Relaxed structures: P42/mnm MoO2(100) on P63/mmc Ti3AlC2(0001)

6 cells of MoO2(100) on 10 of Ti3AlC2(0001), with [001] along [1-100]; the film is strained by +4.1% and −1.8% in the plane and −2.3% along its normal. The learned potential PET-MAD placed the film on the substrate, for up to three pairs of terminations. DFT then relaxed up to 6 Å on each side of the interface, with the rest of the substrate held and the rest of the film rigid, and the same atoms of each slab alone.

The interface (20 Al, 40 C, 30 Mo, 60 O and 60 Ti atoms), relaxed in r2SCAN+rVV10:
210
Lattice="0 5.3121 0 -15.3347 0 0 0 0 43.2" pbc="T T F"
Al -13.798 2.655 6.803
Al -10.731 2.655 6.803
Al -7.664 2.655 6.803
Al -4.597 2.655 6.803
Al -1.53 2.655 6.803
Al -15.331 5.311 6.803
Al -12.264 5.311 6.803
Al -9.197 5.311 6.803
Al -6.13 5.311 6.803
Al -3.063 5.311 6.803
Ti -12.269 1.77 9.042
Ti -9.202 1.77 9.042
Ti -6.135 1.77 9.042
Ti -3.068 1.77 9.042
Ti -0.001 1.77 9.042
Ti -13.803 4.426 9.042
Ti -10.736 4.426 9.042
Ti -7.669 4.426 9.042
Ti -4.602 4.426 9.042
Ti -1.535 4.426 9.042
C -13.802 0.884 10.13
C -10.735 0.884 10.13
C -7.668 0.884 10.13
C -4.601 0.884 10.13
C -1.534 0.884 10.13
C -12.269 3.54 10.13
C -9.202 3.54 10.13
C -6.135 3.54 10.13
C -3.068 3.54 10.13
C -0.001 3.54 10.13
Ti -12.27 0 11.411
Ti -9.203 0 11.411
Ti -6.136 0 11.411
Ti -3.069 0 11.411
Ti -0.002 0 11.411
Ti -13.803 2.656 11.411
Ti -10.736 2.656 11.411
Ti -7.669 2.656 11.411
Ti -4.602 2.656 11.411
Ti -1.535 2.656 11.411
C -12.268 1.771 12.7
C -9.201 1.771 12.7
C -6.134 1.771 12.7
C -3.067 1.771 12.7
C 0 1.771 12.7
C -13.801 4.427 12.7
C -10.734 4.427 12.7
C -7.667 4.427 12.7
C -4.6 4.427 12.7
C -1.534 4.427 12.7
Ti -13.801 0.885 13.778
Ti -10.734 0.885 13.778
Ti -7.667 0.885 13.778
Ti -4.6 0.885 13.778
Ti -1.534 0.885 13.778
Ti -12.268 3.541 13.778
Ti -9.201 3.541 13.778
Ti -6.134 3.541 13.778
Ti -3.067 3.541 13.778
Ti 0 3.541 13.778
Al -12.268 0 16.058
Al -9.201 0 16.058
Al -6.134 0 16.058
Al -3.067 0 16.058
Al 0 0 16.058
Al -13.801 2.656 16.058
Al -10.734 2.656 16.058
Al -7.667 2.656 16.058
Al -4.6 2.656 16.058
Al -1.534 2.656 16.058
Ti -13.801 0.885 18.339
Ti -10.734 0.885 18.339
Ti -7.667 0.885 18.339
Ti -4.6 0.885 18.339
Ti -1.534 0.885 18.339
Ti -12.268 3.541 18.339
Ti -9.201 3.541 18.339
Ti -6.134 3.541 18.339
Ti -3.067 3.541 18.339
Ti 0 3.541 18.339
C -15.33 1.768 19.422
C -12.268 1.769 19.422
C -9.204 1.771 19.419
C -6.135 1.77 19.408
C -3.062 1.766 19.416
C -13.799 4.424 19.427
C -10.735 4.425 19.422
C -7.667 4.426 19.409
C -4.599 4.426 19.413
C -1.53 4.425 19.414
Ti -9.202 0.004 20.702
Ti -6.129 0.001 20.72
Ti -3.07 0.002 20.696
Ti -7.674 2.648 20.725
Ti -4.597 2.647 20.683
Ti -13.799 2.662 20.723
Ti -10.726 2.659 20.712
Ti -15.323 5.309 20.717
Ti -1.53 2.651 20.753
Ti -12.263 5.309 20.763
C -13.802 0.855 22.001
C -10.707 0.863 22.003
C -7.654 0.888 21.965
C -4.617 0.875 21.965
C -1.536 0.879 21.977
C -15.326 3.514 22.011
C -12.251 3.544 22.002
C -9.191 3.528 21.982
C -6.134 3.527 21.966
C -3.078 3.515 21.953
Ti -3.163 1.716 23.142
Ti -12.243 1.803 23.102
Ti -6.087 1.833 23.101
Ti -4.535 4.317 23.107
Ti -7.692 4.474 23.066
Ti -1.548 4.477 23.088
Ti -15.246 1.7 23.152
Ti -9.242 1.693 23.166
Ti -13.889 4.368 23.206
Ti -10.638 4.363 23.152
O -10.622 2.691 24.249
O -4.602 2.652 24.196
O -3.191 5.26 24.204
O -0.029 0.015 24.295
O -13.771 2.592 24.284
O -9.005 5.307 24.288
Mo -7.151 0.337 25.541
Mo -1.719 0.29 25.502
Mo -12.164 3.01 25.534
Mo -7.152 3.009 25.705
Mo -12.354 0.341 25.77
Mo -2.109 3.004 25.784
O -5.972 1.632 26.532
O -5.965 4.396 26.501
O -11.17 1.636 26.644
O -0.846 1.766 26.585
O -11.106 4.401 26.592
O -8.7 3.013 26.729
O -0.883 4.244 26.669
O -13.889 0.349 26.806
O -8.562 0.401 26.835
O -3.333 0.379 26.831
O -3.617 3.042 26.834
O -13.594 3.035 26.898
Mo -4.519 1.556 27.942
Mo -9.654 1.586 27.978
Mo -14.742 1.824 27.991
Mo -14.736 4.205 28.015
Mo -9.646 4.475 27.964
Mo -4.505 4.501 27.953
O -0.453 0.362 28.997
O -10.679 3.028 28.992
O -5.576 3.029 28.956
O -10.75 0.364 29.089
O -5.646 0.369 29.06
O -0.52 3.007 29.114
O -8.164 4.359 29.247
O -13.271 1.705 29.271
O -8.166 1.688 29.257
O -3.051 1.678 29.262
O -13.267 4.339 29.279
O -3.053 4.371 29.26
Mo -12.198 0.367 30.346
Mo -7.087 0.367 30.346
Mo -1.975 0.367 30.346
Mo -12.198 3.023 30.346
Mo -7.087 3.023 30.346
Mo -1.975 3.023 30.346
O -11.121 1.695 31.465
O -6.009 1.695 31.465
O -0.898 1.695 31.465
O -11.121 4.351 31.465
O -6.009 4.351 31.465
O -0.898 4.351 31.465
O -13.673 0.365 31.682
O -8.561 0.365 31.682
O -3.45 0.365 31.682
O -13.673 3.021 31.682
O -8.561 3.021 31.682
O -3.45 3.021 31.682
Mo -14.772 1.693 32.703
Mo -9.661 1.693 32.703
Mo -4.549 1.693 32.703
Mo -14.772 4.349 32.703
Mo -9.661 4.349 32.703
Mo -4.549 4.349 32.703
O -10.708 0.366 33.914
O -5.596 0.366 33.914
O -0.485 0.366 33.914
O -10.708 3.022 33.914
O -5.596 3.022 33.914
O -0.485 3.022 33.914
O -13.347 1.697 34.187
O -8.236 1.697 34.187
O -3.124 1.697 34.187
O -13.347 4.353 34.187
O -8.236 4.353 34.187
O -3.124 4.353 34.187
Mo -12.167 0.367 35.058
Mo -7.056 0.367 35.058
Mo -1.944 0.367 35.058
Mo -12.167 3.023 35.058
Mo -7.056 3.023 35.058
Mo -1.944 3.023 35.058
O -12.035 1.695 36.423
O -6.923 1.695 36.423
O -1.812 1.695 36.423
O -12.035 4.351 36.423
O -6.923 4.351 36.423
O -1.812 4.351 36.423

The strained slab of P42/mnm MoO2(100) alone (30 Mo and 60 O atoms), relaxed in r2SCAN+rVV10:
90
Lattice="0 5.3121 0 -15.3347 0 0 0 0 25.6" pbc="T T F"
O -12.339 1.575 6.769
O -7.226 1.583 6.767
O -2.111 1.622 6.767
O -2.116 4.239 6.771
O -12.333 4.288 6.766
O -7.231 4.276 6.772
Mo -1.884 0.275 8.118
Mo -12.128 2.932 8.1
Mo -6.997 2.93 8.119
Mo -12.17 0.275 8.173
Mo -7.077 0.275 8.158
Mo -1.966 2.93 8.159
O -10.917 1.611 8.922
O -5.804 1.57 8.924
O -0.693 1.634 8.926
O -0.693 4.226 8.923
O -10.917 4.251 8.925
O -5.805 4.29 8.921
O -8.445 2.93 9.244
O -13.661 0.275 9.315
O -8.55 0.275 9.323
O -3.324 0.275 9.252
O -13.555 2.931 9.252
O -3.447 2.929 9.315
Mo -4.438 1.482 10.457
Mo -14.66 1.722 10.457
Mo -9.55 1.721 10.457
Mo -14.661 4.14 10.457
Mo -9.549 4.14 10.457
Mo -4.437 4.379 10.456
O -10.62 0.274 11.431
O -0.394 0.275 11.428
O -5.504 2.931 11.427
O -5.595 0.273 11.51
O -10.702 2.93 11.51
O -0.484 2.931 11.51
O -13.22 1.615 11.731
O -8.107 1.624 11.729
O -2.996 1.582 11.73
O -13.22 4.245 11.731
O -8.106 4.236 11.729
O -2.997 4.279 11.73
Mo -12.129 0.274 12.817
Mo -7.018 0.274 12.817
Mo -1.906 0.274 12.817
Mo -12.129 2.93 12.817
Mo -7.018 2.93 12.817
Mo -1.906 2.93 12.817
O -11.052 1.602 13.937
O -5.94 1.602 13.937
O -0.829 1.602 13.937
O -11.052 4.258 13.937
O -5.94 4.258 13.937
O -0.829 4.258 13.937
O -13.604 0.272 14.154
O -8.492 0.272 14.154
O -3.381 0.272 14.154
O -13.604 2.928 14.154
O -8.492 2.928 14.154
O -3.381 2.928 14.154
Mo -14.703 1.6 15.174
Mo -9.592 1.6 15.174
Mo -4.48 1.6 15.174
Mo -14.703 4.256 15.174
Mo -9.592 4.256 15.174
Mo -4.48 4.256 15.174
O -10.639 0.273 16.385
O -5.528 0.273 16.385
O -0.416 0.273 16.385
O -10.639 2.929 16.385
O -5.528 2.929 16.385
O -0.416 2.929 16.385
O -13.279 1.604 16.659
O -8.167 1.604 16.659
O -3.055 1.604 16.659
O -13.279 4.26 16.659
O -8.167 4.26 16.659
O -3.055 4.26 16.659
Mo -12.098 0.274 17.529
Mo -6.987 0.274 17.529
Mo -1.875 0.274 17.529
Mo -12.098 2.93 17.529
Mo -6.987 2.93 17.529
Mo -1.875 2.93 17.529
O -11.966 1.602 18.894
O -6.854 1.602 18.894
O -1.743 1.602 18.894
O -11.966 4.258 18.894
O -6.854 4.258 18.894
O -1.743 4.258 18.894
